Relaxed crystal structures

BaThO3 (Pnma), relaxed in r2SCAN+U:
{"group": "Pnma", "cell": {"a": 6.398, "b": 8.999, "c": 6.35}, "sites": [["Ba", "4c", 0.0309, 0.25, 0.9909], ["Th", "4b", 0, 0, 0.5], ["O", "4c", 0.4709, 0.25, 0.0926], ["O", "8d", 0.2895, 0.0498, 0.7107]]}

Ba2Bi2O5 (Pbam), relaxed in r2SCAN+U:
{"group": "Pbam", "cell": {"a": 6.159, "b": 11.656, "c": 4.546}, "sites": [["Ba", "4g", 0.174, 0.1411, 0], ["Bi", "4h", 0.2044, 0.3881, 0.5], ["O", "2b", 0, 0, 0.5], ["O", "4g", 0.2306, 0.3791, 0], ["O", "4h", 0.1044, 0.7395, 0.5]]}

Ba2Bi2O5 (Pbam), relaxed in HSEsol:
{"group": "Pbam", "cell": {"a": 6.091, "b": 11.539, "c": 4.482}, "sites": [["Ba", "4g", 0.1722, 0.1418, 0], ["Bi", "4h", 0.2037, 0.3884, 0.5], ["O", "2b", 0, 0, 0.5], ["O", "4g", 0.2338, 0.3772, 0], ["O", "4h", 0.103, 0.7404, 0.5]]}

Ba2In2O5 (Ama2), relaxed in r2SCAN+U:
{"group": "Ama2", "cell": {"a": 16.841, "b": 8.527, "c": 8.554}, "sites": [["Ba", "8c", 0.1083, 0.758, 0.256], ["Ba", "8c", 0.1089, 0.7457, 0.7411], ["In", "4a", 0, 0, 0.0004], ["In", "4a", 0, 0, 0.501], ["In", "4b", 0.25, 0.9856, 0.9503], ["In", "4b", 0.25, 0.048, 0.5168], ["O", "4a", 0, 0, 0.251], ["O", "4a", 0, 0, 0.7508], ["O", "8c", 0.0077, 0.2499, 0.4972], ["O", "8c", 0.1367, 0.0167, 0.0294], ["O", "8c", 0.1371, 0.9637, 0.4916], ["O", "4b", 0.25, 0.1252, 0.7486], ["O", "4b", 0.25, 0.2507, 0.378]]}

Ba2Bi2O5 (P21/m), relaxed in r2SCAN+U:
{"group": "P2_1/m", "cell": {"a": 7.653, "b": 6.472, "c": 8.103, "beta": 104.96}, "sites": [["Ba", "2e", 0.1191, 0.25, 0.1535], ["Ba", "2e", 0.1383, 0.25, 0.6592], ["Bi", "2e", 0.6199, 0.25, 0.0288], ["Bi", "2e", 0.6317, 0.25, 0.5336], ["O", "2e", 0.5356, 0.25, 0.7576], ["O", "4f", 0.1805, 0.5182, 0.4129], ["O", "4f", 0.1913, 0.5185, 0.9277]]}

Ba2Fe2O5 (Cccm), relaxed in r2SCAN+U:
{"group": "Cccm", "cell": {"a": 8.218, "b": 8.269, "c": 15.62}, "sites": [["Ba", "16m", 0.2462, 0.0003, 0.3659], ["Fe", "8h", 0, 0.2579, 0.25], ["Fe", "8l", 0.0256, 0.2237, 0], ["O", "4a", 0, 0, 0.25], ["O", "4b", 0, 0.5, 0.25], ["O", "4c", 0, 0, 0], ["O", "4e", 0.25, 0.25, 0], ["O", "8k", 0.25, 0.25, 0.2419], ["O", "16m", 0.0288, 0.2737, 0.3876]]}

Ba2In2O5 (Pnma), relaxed in r2SCAN+U:
{"group": "Pnma", "cell": {"a": 5.98, "b": 16.728, "c": 6.134}, "sites": [["Ba", "8d", 0.4962, 0.1089, 0.0154], ["In", "4a", 0, 0, 0], ["In", "4c", 0.9678, 0.25, 0.9368], ["O", "8d", 0.2476, 0.9921, 0.252], ["O", "8d", 0.019, 0.1371, 0.0534], ["O", "4c", 0.6252, 0.25, 0.8668]]}

Ba2In2O5 (Pbam), relaxed in r2SCAN+U:
{"group": "Pbam", "cell": {"a": 6.064, "b": 11.948, "c": 4.064}, "sites": [["Ba", "4h", 0.2687, 0.3719, 0.5], ["In", "4g", 0.2461, 0.1294, 0], ["O", "2a", 0, 0, 0], ["O", "4h", 0.3146, 0.0935, 0.5], ["O", "4g", 0.0314, 0.2658, 0]]}
